Relaxed structures from a DFT study of Zr on Mo's site at the 1/2⟨111⟩ screw dislocation in Mo (Im-3m)

They can include metastable forms and reference structures, such as a clean host or a free molecule. Learned potentials proposed many of the starting structures, and made any amorphous part.

The defect in the dipole's cell (Mo692Zr), relaxed in PBEsol with the first 510 atoms held:
693
Lattice="26.8772 -24.396 1.3538 26.8772 24.396 -1.3538 0 0 8.1315" pbc="T T T"
Mo 27.551 21.079 -1.038
Mo 37.763 12.198 -0.619
Mo 14.741 12.197 -0.55
Mo 18.612 9.994 -0.378
Mo 18.611 14.401 -0.379
Mo 33.944 14.419 -0.445
Mo 18.619 5.584 -0.28
Mo 22.465 7.778 -0.258
Mo 30.125 7.75 -0.296
Mo 26.304 9.98 -0.275
Mo 22.466 12.197 -0.3
Mo 30.128 12.197 -0.337
Mo 26.304 14.414 -0.275
Mo 22.464 16.616 -0.258
Mo 30.125 16.645 -0.294
Mo 26.291 5.543 -0.197
Mo 26.291 18.851 -0.195
Mo 30.104 21.093 -0.162
Mo 18.591 1.157 -0.052
Mo 9.552 3.385 -0.087
Mo 22.445 3.35 -0.132
Mo 26.25 1.105 -0.048
Mo 26.25 23.29 -0.046
Mo 9.573 7.785 0.066
Mo 18.54 -3.298 0.217
Mo 14.756 -1.093 0.219
Mo 13.46 5.582 0.335
Mo 13.452 9.99 0.295
Mo 36.489 14.414 0.348
Mo 4.481 -1.073 0.375
Mo 50.574 -1.123 0.409
Mo 14.707 -5.544 0.492
Mo 8.275 1.167 0.533
Mo 17.328 7.789 0.514
Mo 17.321 12.197 0.467
Mo 32.672 12.197 0.495
Mo 32.671 16.646 0.538
Mo 37.745 -9.991 0.606
Mo 4.43 3.369 0.609
Mo 21.183 9.991 0.593
Mo 28.854 9.975 0.601
Mo 25.027 12.197 0.622
Mo 21.183 14.403 0.593
Mo 28.854 14.42 0.602
Mo 10.887 -7.77 0.749
Mo 13.476 1.164 0.683
Mo 17.332 3.379 0.684
Mo 28.844 5.531 0.683
Mo 21.181 5.573 0.682
Mo 25.023 7.767 0.661
Mo 25.022 16.627 0.661
Mo 21.18 18.821 0.681
Mo 28.843 18.864 0.685
Mo 10.882 -3.336 0.824
Mo 24.998 3.333 0.777
Mo 8.274 5.585 0.841
Mo 24.997 21.062 0.779
Mo 24.946 -1.106 0.948
Mo 21.143 1.14 0.86
Mo 7.066 -5.528 0.996
Mo 28.752 -3.35 1.032
Mo 17.288 -1.068 1.019
Mo 24.905 -18.852 1.096
Mo 24.905 -5.544 1.097
Mo 21.092 -3.304 1.065
Mo 12.16 3.405 1.129
Mo 12.16 7.783 1.13
Mo 32.578 -18.811 1.182
Mo 21.071 -16.646 1.194
Mo 28.732 -16.617 1.158
Mo 24.893 -14.415 1.175
Mo 21.069 -12.198 1.237
Mo 28.731 -12.198 1.2
Mo 24.893 -9.98 1.175
Mo 21.071 -7.75 1.196
Mo 28.732 -7.779 1.159
Mo 49.321 -3.351 1.222
Mo 7.031 -1.067 1.238
Mo 32.585 -14.402 1.279
Mo 17.252 -9.977 1.346
Mo 32.585 -9.994 1.279
Mo 17.254 -5.528 1.26
Mo 16.033 9.992 1.327
Mo 35.216 12.198 1.302
Mo 16.033 14.403 1.326
Mo 35.217 16.638 1.335
Mo 36.455 -12.198 1.45
Mo 13.438 -3.337 1.432
Mo 3.176 1.141 1.397
Mo 16.046 5.584 1.418
Mo 31.4 9.973 1.448
Mo 31.4 14.422 1.449
Mo 13.434 -12.198 1.52
Mo 13.433 -7.771 1.506
Mo 19.9 7.787 1.502
Mo 23.747 9.985 1.53
Mo 19.897 12.197 1.456
Mo 27.58 12.197 1.513
Mo 23.747 14.409 1.53
Mo 19.899 16.607 1.502
Mo 31.394 18.871 1.538
Mo 40.328 -9.991 1.648
Mo 10.846 1.166 1.581
Mo 6.988 3.379 1.576
Mo 19.891 3.368 1.649
Mo 23.737 5.558 1.61
Mo 27.576 7.757 1.552
Mo 27.576 16.637 1.553
Mo 23.736 18.836 1.611
Mo 16.045 1.166 1.726
Mo 27.551 3.316 1.671
Mo 27.551 21.079 1.672
Mo 27.5 -23.273 1.845
Mo 9.613 -5.544 1.763
Mo 27.5 -1.123 1.845
Mo 23.697 1.122 1.766
Mo 23.645 -21.079 1.938
Mo 23.645 -3.317 1.94
Mo 19.838 -1.074 1.882
Mo 10.861 5.582 1.923
Mo 27.46 -18.837 2
Mo 27.46 -5.559 2.001
Mo 5.78 -3.297 2.04
Mo 9.564 -1.092 2.039
Mo 23.621 -16.638 2.058
Mo 31.297 -16.608 2.109
Mo 27.449 -14.409 2.081
Mo 23.616 -12.198 2.098
Mo 27.449 -9.986 2.081
Mo 23.62 -7.758 2.059
Mo 31.297 -7.788 2.109
Mo 19.802 -5.525 2.075
Mo 15.989 -3.308 2.129
Mo 37.763 12.198 2.091
Mo 19.796 -14.423 2.162
Mo 31.3 -12.198 2.155
Mo 19.796 -9.974 2.163
Mo 1.927 -1.089 2.201
Mo 14.747 7.785 2.193
Mo 14.741 12.197 2.161
Mo 35.164 -14.403 2.285
Mo 15.981 -12.198 2.309
Mo 35.163 -9.993 2.284
Mo 15.98 -7.759 2.277
Mo 51.823 1.105 2.303
Mo 5.729 1.157 2.31
Mo 14.768 3.384 2.347
Mo 18.612 9.994 2.332
Mo 18.611 14.401 2.332
Mo 33.944 14.419 2.266
Mo 18.619 5.584 2.431
Mo 30.125 7.75 2.415
Mo 26.304 9.98 2.436
Mo 22.466 12.197 2.411
Mo 30.128 12.197 2.373
Mo 26.304 14.414 2.436
Mo 30.125 16.645 2.417
Mo 39.037 -12.198 2.483
Mo 12.16 -9.986 2.483
Mo 12.16 -5.555 2.483
Mo 12.159 -1.109 2.486
Mo 26.291 5.543 2.514
Mo 22.465 7.778 2.452
Mo 22.464 16.616 2.452
Mo 26.291 18.851 2.515
Mo 30.104 21.093 2.549
Mo 9.552 3.385 2.624
Mo 22.445 3.35 2.579
Mo 26.25 1.105 2.663
Mo 18.591 1.157 2.659
Mo 26.25 23.29 2.665
Mo 26.199 -21.062 2.832
Mo 8.331 -3.307 2.838
Mo 26.198 -3.333 2.834
Mo 22.392 -1.089 2.766
Mo 9.573 7.785 2.777
Mo 22.353 -18.865 2.926
Mo 30.016 -18.822 2.929
Mo 26.174 -16.628 2.949
Mo 26.174 -7.768 2.95
Mo 30.016 -5.574 2.929
Mo 22.352 -5.531 2.928
Mo 18.54 -3.298 2.928
Mo 14.756 -1.093 2.93
Mo 22.342 -14.42 3.009
Mo 30.013 -14.404 3.018
Mo 26.17 -12.198 2.989
Mo 22.342 -9.975 3.01
Mo 30.013 -9.992 3.018
Mo 13.46 5.582 3.046
Mo 13.452 9.99 3.005
Mo 33.869 -16.606 3.099
Mo 18.525 -12.198 3.116
Mo 33.875 -12.198 3.144
Mo 18.525 -7.75 3.074
Mo 4.481 -1.073 3.086
Mo 50.574 -1.123 3.12
Mo 36.489 14.414 3.059
Mo 14.707 -5.544 3.203
Mo 8.275 1.167 3.243
Mo 17.328 7.789 3.224
Mo 17.321 12.197 3.178
Mo 32.672 12.197 3.205
Mo 32.671 16.646 3.249
Mo 37.745 -14.406 3.317
Mo 14.708 -9.982 3.263
Mo 37.745 -9.991 3.316
Mo 4.43 3.369 3.32
Mo 21.183 9.991 3.303
Mo 28.854 9.975 3.312
Mo 25.027 12.197 3.332
Mo 21.183 14.403 3.303
Mo 28.854 14.42 3.313
Mo 13.476 1.164 3.394
Mo 17.332 3.379 3.394
Mo 28.844 5.531 3.393
Mo 21.181 5.573 3.393
Mo 25.023 7.767 3.371
Mo 25.022 16.627 3.372
Mo 21.18 18.821 3.392
Mo 28.844 18.864 3.396
Mo 10.887 -7.77 3.459
Mo 10.882 -3.336 3.535
Mo 24.998 3.333 3.488
Mo 24.997 21.062 3.489
Mo 21.143 1.14 3.571
Mo 8.274 5.585 3.552
Mo 28.753 -21.045 3.743
Mo 7.066 -5.528 3.707
Mo 28.752 -3.35 3.743
Mo 17.288 -1.068 3.73
Mo 24.946 -1.106 3.658
Mo 24.905 -18.852 3.806
Mo 24.905 -5.544 3.808
Mo 21.092 -3.304 3.775
Mo 12.16 3.405 3.839
Mo 12.16 7.783 3.84
Mo 32.578 -18.811 3.893
Mo 21.071 -16.646 3.905
Mo 28.732 -16.617 3.869
Mo 24.893 -14.415 3.885
Mo 21.069 -12.198 3.948
Mo 28.731 -12.198 3.911
Mo 24.893 -9.98 3.886
Mo 21.071 -7.75 3.906
Mo 28.732 -7.779 3.869
Mo 49.321 -3.351 3.932
Mo 7.031 -1.067 3.949
Mo 32.585 -14.402 3.989
Mo 32.585 -9.994 3.989
Mo 17.254 -5.528 3.97
Mo 16.033 9.992 4.037
Mo 35.216 12.198 4.013
Mo 16.033 14.403 4.036
Mo 35.217 16.638 4.045
Mo 17.253 -9.977 4.056
Mo 13.438 -3.337 4.143
Mo 3.176 1.141 4.108
Mo 16.046 5.584 4.129
Mo 13.434 -12.198 4.23
Mo 36.455 -12.198 4.161
Mo 13.433 -7.771 4.217
Mo 19.9 7.787 4.213
Mo 23.747 9.985 4.24
Mo 31.4 9.973 4.158
Mo 19.897 12.197 4.166
Mo 27.58 12.197 4.223
Mo 23.747 14.409 4.24
Mo 31.4 14.422 4.159
Mo 19.899 16.607 4.212
Mo 31.394 18.871 4.248
Mo 10.846 1.166 4.292
Mo 6.988 3.379 4.286
Mo 23.737 5.558 4.321
Mo 27.576 7.757 4.262
Mo 27.576 16.637 4.264
Mo 23.736 18.836 4.321
Mo 40.328 -9.991 4.359
Mo 16.045 1.166 4.437
Mo 27.551 3.316 4.381
Mo 19.891 3.368 4.359
Mo 27.551 21.079 4.383
Mo 9.613 -5.544 4.473
Mo 23.697 1.122 4.476
Mo 27.5 -23.273 4.556
Mo 23.645 -21.079 4.649
Mo 19.838 -1.074 4.593
Mo 27.5 -1.123 4.556
Mo 10.861 5.582 4.634
Mo 27.46 -18.837 4.71
Mo 27.46 -5.559 4.711
Mo 23.645 -3.317 4.651
Mo 9.564 -1.092 4.749
Mo 23.621 -16.638 4.768
Mo 31.297 -16.608 4.82
Mo 27.449 -14.409 4.792
Mo 23.616 -12.198 4.809
Mo 27.449 -9.986 4.792
Mo 23.62 -7.758 4.77
Mo 31.297 -7.788 4.819
Mo 19.802 -5.525 4.785
Mo 5.78 -3.298 4.751
Mo 15.989 -3.308 4.839
Mo 37.763 12.198 4.802
Mo 19.796 -14.423 4.873
Mo 31.3 -12.198 4.865
Mo 19.796 -9.974 4.874
Mo 1.927 -1.089 4.911
Mo 14.747 7.785 4.903
Mo 14.741 12.197 4.871
Mo 35.164 -14.403 4.996
Mo 15.981 -12.198 5.019
Mo 35.163 -9.993 4.995
Mo 15.98 -7.759 4.987
Mo 51.823 1.105 5.013
Mo 5.729 1.157 5.021
Mo 18.612 9.994 5.043
Mo 18.611 14.401 5.042
Mo 33.944 14.419 4.976
Mo 14.768 3.384 5.058
Mo 18.619 5.584 5.141
Mo 30.125 7.75 5.125
Mo 26.304 9.98 5.146
Mo 22.466 12.197 5.121
Mo 30.128 12.197 5.084
Mo 26.304 14.414 5.146
Mo 30.125 16.645 5.127
Mo 39.037 -12.198 5.193
Mo 12.16 -9.986 5.193
Mo 12.16 -5.555 5.193
Mo 12.159 -1.109 5.196
Mo 26.291 5.543 5.224
Mo 22.465 7.778 5.163
Mo 22.464 16.616 5.163
Mo 26.291 18.851 5.226
Mo 9.552 3.385 5.334
Mo 22.445 3.35 5.289
Mo 30.104 21.093 5.259
Mo 26.25 1.105 5.373
Mo 18.591 1.157 5.369
Mo 26.25 23.29 5.375
Mo 26.199 -21.062 5.543
Mo 8.331 -3.307 5.549
Mo 26.198 -3.333 5.544
Mo 22.392 -1.089 5.476
Mo 9.573 7.785 5.487
Mo 22.353 -18.865 5.636
Mo 30.016 -18.822 5.64
Mo 30.016 -5.574 5.639
Mo 22.352 -5.531 5.639
Mo 18.54 -3.298 5.638
Mo 14.756 -1.093 5.64
Mo 26.174 -16.628 5.66
Mo 22.342 -14.42 5.719
Mo 30.013 -14.404 5.729
Mo 26.17 -12.198 5.7
Mo 22.342 -9.975 5.72
Mo 30.013 -9.992 5.729
Mo 26.174 -7.768 5.661
Mo 13.452 9.99 5.716
Mo 33.869 -16.606 5.809
Mo 18.525 -12.198 5.827
Mo 18.525 -7.75 5.785
Mo 4.481 -1.073 5.796
Mo 50.574 -1.123 5.83
Mo 13.46 5.582 5.756
Mo 36.489 14.414 5.769
Mo 33.875 -12.198 5.854
Mo 14.707 -5.544 5.913
Mo 17.328 7.789 5.935
Mo 17.321 12.197 5.888
Mo 32.672 12.197 5.916
Mo 37.745 -14.406 6.027
Mo 14.708 -9.982 5.973
Mo 37.745 -9.991 6.027
Mo 8.275 1.167 5.954
Mo 4.43 3.369 6.03
Mo 21.183 9.991 6.014
Mo 28.854 9.975 6.022
Mo 25.027 12.197 6.043
Mo 21.183 14.403 6.014
Mo 28.854 14.42 6.024
Mo 32.671 16.646 5.96
Mo 13.476 1.164 6.105
Mo 17.332 3.379 6.105
Mo 28.844 5.531 6.104
Mo 21.181 5.573 6.103
Mo 25.023 7.767 6.082
Mo 25.022 16.627 6.083
Mo 21.18 18.821 6.103
Mo 28.844 18.864 6.107
Mo 10.887 -7.77 6.17
Mo 10.882 -3.336 6.245
Mo 24.998 3.333 6.198
Mo 24.997 21.062 6.2
Mo 21.143 1.14 6.281
Mo 8.274 5.585 6.262
Mo 7.066 -5.528 6.417
Mo 17.288 -1.068 6.44
Mo 24.946 -1.106 6.369
Mo 28.753 -21.045 6.454
Mo 24.905 -18.852 6.517
Mo 24.905 -5.544 6.518
Mo 28.752 -3.35 6.453
Mo 21.092 -3.304 6.486
Mo 32.578 -18.811 6.603
Mo 21.071 -16.646 6.615
Mo 28.732 -16.617 6.579
Mo 24.893 -14.415 6.596
Mo 28.731 -12.198 6.621
Mo 24.893 -9.98 6.596
Mo 21.071 -7.75 6.617
Mo 28.732 -7.779 6.58
Mo 49.321 -3.351 6.643
Mo 12.16 3.405 6.55
Mo 12.16 7.783 6.551
Mo 32.585 -14.402 6.7
Mo 21.069 -12.198 6.658
Mo 32.585 -9.994 6.7
Mo 17.254 -5.528 6.681
Mo 7.031 -1.067 6.659
Mo 16.033 9.992 6.748
Mo 35.216 12.198 6.724
Mo 16.033 14.403 6.747
Mo 17.253 -9.977 6.767
Mo 3.176 1.141 6.819
Mo 16.046 5.584 6.839
Mo 35.217 16.638 6.756
Mo 13.434 -12.198 6.941
Mo 36.455 -12.198 6.871
Mo 13.433 -7.771 6.927
Mo 13.438 -3.337 6.854
Mo 19.9 7.787 6.924
Mo 31.4 9.973 6.869
Mo 19.897 12.197 6.877
Mo 27.58 12.197 6.934
Mo 31.4 14.422 6.87
Mo 19.899 16.607 6.923
Mo 10.846 1.166 7.003
Mo 6.988 3.379 6.997
Mo 23.737 5.558 7.032
Mo 27.576 7.757 6.973
Mo 23.747 9.985 6.951
Mo 23.747 14.409 6.951
Mo 27.576 16.637 6.974
Mo 23.736 18.836 7.032
Mo 31.394 18.871 6.959
Mo 40.328 -9.991 7.069
Mo 16.045 1.166 7.148
Mo 27.551 3.316 7.092
Mo 19.891 3.368 7.07
Mo 9.613 -5.544 7.184
Mo 23.697 1.122 7.187
Mo 27.5 -23.273 7.266
Mo 19.838 -1.074 7.304
Mo 27.5 -1.123 7.266
Mo 10.861 5.582 7.345
Mo 23.645 -21.079 7.359
Mo 27.46 -18.837 7.421
Mo 27.46 -5.559 7.421
Mo 23.645 -3.317 7.361
Mo 23.621 -16.638 7.479
Mo 31.297 -16.608 7.53
Mo 27.449 -14.409 7.502
Mo 23.616 -12.198 7.519
Mo 27.449 -9.986 7.502
Mo 23.62 -7.758 7.48
Mo 31.297 -7.788 7.529
Mo 19.802 -5.525 7.496
Mo 5.78 -3.297 7.462
Mo 15.989 -3.308 7.55
Mo 9.564 -1.092 7.46
Mo 19.796 -14.423 7.583
Mo 31.3 -12.198 7.575
Mo 19.796 -9.974 7.584
Mo 1.927 -1.089 7.622
Mo 14.747 7.785 7.614
Mo 35.164 -14.403 7.705
Mo 15.981 -12.198 7.729
Mo 35.163 -9.993 7.705
Mo 15.98 -7.759 7.698
Mo 51.823 1.105 7.724
Mo 5.729 1.157 7.732
Mo 14.768 3.384 7.769
Mo 39.037 -12.198 7.903
Mo 12.16 -9.986 7.904
Mo 12.16 -5.555 7.904
Mo 12.159 -1.109 7.907
Mo 22.392 -1.089 8.187
Mo 26.199 -21.062 8.253
Mo 22.353 -18.865 8.346
Mo 30.016 -5.574 8.349
Mo 22.352 -5.531 8.349
Mo 8.33 -3.307 8.26
Mo 26.198 -3.333 8.254
Mo 30.016 -18.822 8.35
Mo 26.174 -16.628 8.37
Mo 22.342 -14.42 8.429
Mo 30.013 -14.404 8.439
Mo 26.17 -12.198 8.41
Mo 22.342 -9.975 8.43
Mo 30.013 -9.992 8.439
Mo 26.174 -7.768 8.371
Mo 33.869 -16.606 8.519
Mo 18.525 -12.198 8.537
Mo 18.525 -7.75 8.495
Mo 33.875 -12.198 8.564
Mo 37.745 -14.406 8.737
Mo 14.708 -9.982 8.684
Mo 28.753 -21.045 9.164
Mo 33.943 9.978 -0.445
Mo 30.101 3.305 -0.163
Mo 44.133 5.531 -0.097
Mo 40.341 3.365 0.059
Mo 33.857 -3.384 0.217
Mo 37.688 -1.212 0.209
Mo 40.311 7.774 0.153
Mo 46.77 -3.371 0.289
Mo 36.489 9.984 0.348
Mo 42.935 -1.177 0.354
Mo 36.485 5.556 0.402
Mo 46.719 1.073 0.522
Mo 32.67 7.752 0.537
Mo 37.735 -5.589 0.564
Mo 36.368 1.096 0.677
Mo 32.651 3.299 0.685
Mo 46.682 5.526 0.718
Mo 41.625 -7.789 0.834
Mo 28.801 1.088 0.846
Mo 42.88 3.315 0.769
Mo 42.857 7.759 0.922
Mo 41.654 -3.395 0.988
Mo 32.598 -1.159 0.955
Mo 45.497 -5.587 1.072
Zr 39.036 1.087 1.125
Mo 39.036 5.567 1.128
Mo 39.037 9.989 1.128
Mo 32.576 -5.586 1.18
Mo 17.254 -14.417 1.345
Mo 36.42 -3.394 1.261
Mo 45.475 -1.16 1.296
Mo 35.216 7.759 1.335
Mo 36.449 -7.788 1.418
Mo 49.273 1.089 1.409
Mo 35.194 3.316 1.486
Mo 31.392 5.526 1.536
Mo 41.706 1.095 1.575
Mo 45.423 3.298 1.568
Mo 40.338 -5.59 1.689
Mo 31.355 1.073 1.731
Mo 44.205 -7.792 1.866
Mo 35.139 -1.176 1.896
Mo 41.589 5.556 1.854
Mo 41.586 9.983 1.909
Mo 31.303 -3.37 1.964
Mo 44.216 -3.384 2.034
Mo 40.383 -1.216 2.032
Mo 37.763 7.775 2.104
Mo 35.148 -5.587 2.192
Mo 48.024 -1.143 2.212
Mo 37.733 3.366 2.196
Mo 33.943 9.979 2.265
Mo 44.171 1.065 2.363
Mo 47.973 3.304 2.417
Mo 33.94 5.531 2.352
Mo 39.037 -7.786 2.482
Mo 39.034 -3.421 2.483
Mo 30.102 3.304 2.547
Mo 33.894 1.064 2.602
Mo 44.134 5.53 2.614
Mo 42.926 -5.59 2.77
Mo 30.051 -1.141 2.752
Mo 40.317 3.354 2.793
Mo 33.86 -3.382 2.928
Mo 37.714 -1.179 2.931
Mo 40.311 7.776 2.863
Mo 46.77 -3.37 3.001
Mo 18.526 -16.644 3.073
Mo 33.868 -7.791 3.097
Mo 42.938 -1.179 3.08
Mo 36.493 5.545 3.113
Mo 36.488 9.985 3.058
Mo 46.724 1.073 3.236
Mo 32.67 7.751 3.247
Mo 37.735 -5.586 3.275
Mo 36.436 1.091 3.394
Mo 32.653 3.299 3.396
Mo 46.681 5.525 3.429
Mo 41.625 -7.788 3.546
Mo 42.871 3.314 3.485
Mo 28.803 1.088 3.557
Mo 42.859 7.762 3.634
Mo 41.653 -3.395 3.701
Mo 32.6 -1.158 3.668
Mo 45.497 -5.588 3.783
Mo 39.041 5.573 3.844
Mo 39.037 9.988 3.84
Mo 32.576 -5.586 3.89
Mo 39.006 1.115 3.921
Mo 36.427 -3.386 3.971
Mo 45.472 -1.157 4.005
Mo 35.214 7.765 4.045
Mo 17.254 -14.419 4.055
Mo 36.449 -7.787 4.129
Mo 49.271 1.088 4.119
Mo 35.2 3.308 4.198
Mo 31.392 5.526 4.247
Mo 41.63 1.09 4.275
Mo 45.421 3.296 4.278
Mo 40.337 -5.586 4.398
Mo 31.353 1.073 4.442
Mo 44.206 -7.793 4.577
Mo 35.144 -1.168 4.602
Mo 41.588 5.554 4.561
Mo 41.586 9.985 4.619
Mo 31.304 -3.369 4.674
Mo 44.215 -3.384 4.747
Mo 40.358 -1.182 4.725
Mo 37.762 7.776 4.811
Mo 35.149 -5.587 4.901
Mo 48.025 -1.143 4.924
Mo 37.751 3.355 4.891
Mo 33.943 9.978 4.976
Mo 44.168 1.067 5.077
Mo 47.972 3.304 5.129
Mo 33.942 5.531 5.06
Mo 39.037 -7.787 5.192
Mo 39.037 -3.409 5.193
Mo 33.906 1.068 5.308
Mo 30.102 3.305 5.257
Mo 44.132 5.53 5.326
Mo 42.925 -5.588 5.481
Mo 30.05 -1.142 5.461
Mo 40.323 3.354 5.496
Mo 33.858 -3.383 5.636
Mo 37.712 -1.177 5.648
Mo 40.312 7.775 5.577
Mo 46.769 -3.369 5.71
Mo 18.527 -16.645 5.782
Mo 33.868 -7.792 5.807
Mo 42.93 -1.169 5.779
Mo 36.485 5.554 5.827
Mo 36.488 9.986 5.77
Mo 46.721 1.073 5.943
Mo 37.736 -5.585 5.986
Mo 32.669 7.752 5.958
Mo 36.445 1.092 6.11
Mo 32.653 3.296 6.107
Mo 46.682 5.525 6.139
Mo 42.874 3.307 6.188
Mo 41.624 -7.788 6.255
Mo 28.803 1.088 6.268
Mo 42.86 7.764 6.343
Mo 41.646 -3.387 6.41
Mo 32.602 -1.156 6.378
Mo 45.497 -5.587 6.493
Mo 39.069 1.114 6.46
Mo 39.032 5.572 6.544
Mo 39.038 9.988 6.549
Mo 32.576 -5.587 6.6
Mo 36.421 -3.393 6.679
Mo 45.474 -1.159 6.716
Mo 17.254 -14.419 6.766
Mo 36.449 -7.788 6.838
Mo 49.271 1.088 6.829
Mo 35.215 7.762 6.754
Mo 35.202 3.316 6.901
Mo 41.639 1.09 6.99
Mo 45.421 3.298 6.989
Mo 31.393 5.525 6.957
Mo 40.338 -5.587 7.109
Mo 31.35 1.074 7.149
Mo 44.205 -7.791 7.287
Mo 35.135 -1.178 7.301
Mo 41.581 5.544 7.274
Mo 41.586 9.984 7.331
Mo 31.303 -3.369 7.383
Mo 40.357 -1.183 7.442
Mo 44.213 -3.382 7.454
Mo 37.762 7.777 7.525
Mo 35.147 -5.589 7.612
Mo 48.023 -1.142 7.633
Mo 37.757 3.355 7.594
Mo 44.18 1.063 7.782
Mo 47.972 3.303 7.838
Mo 33.939 5.53 7.772
Mo 39.037 -7.786 7.902
Mo 39.04 -3.42 7.903
Mo 33.902 1.065 8.021
Mo 42.925 -5.588 8.191
Mo 30.051 -1.141 8.173
Mo 18.526 -16.646 8.494
Mo 33.868 -7.792 8.518
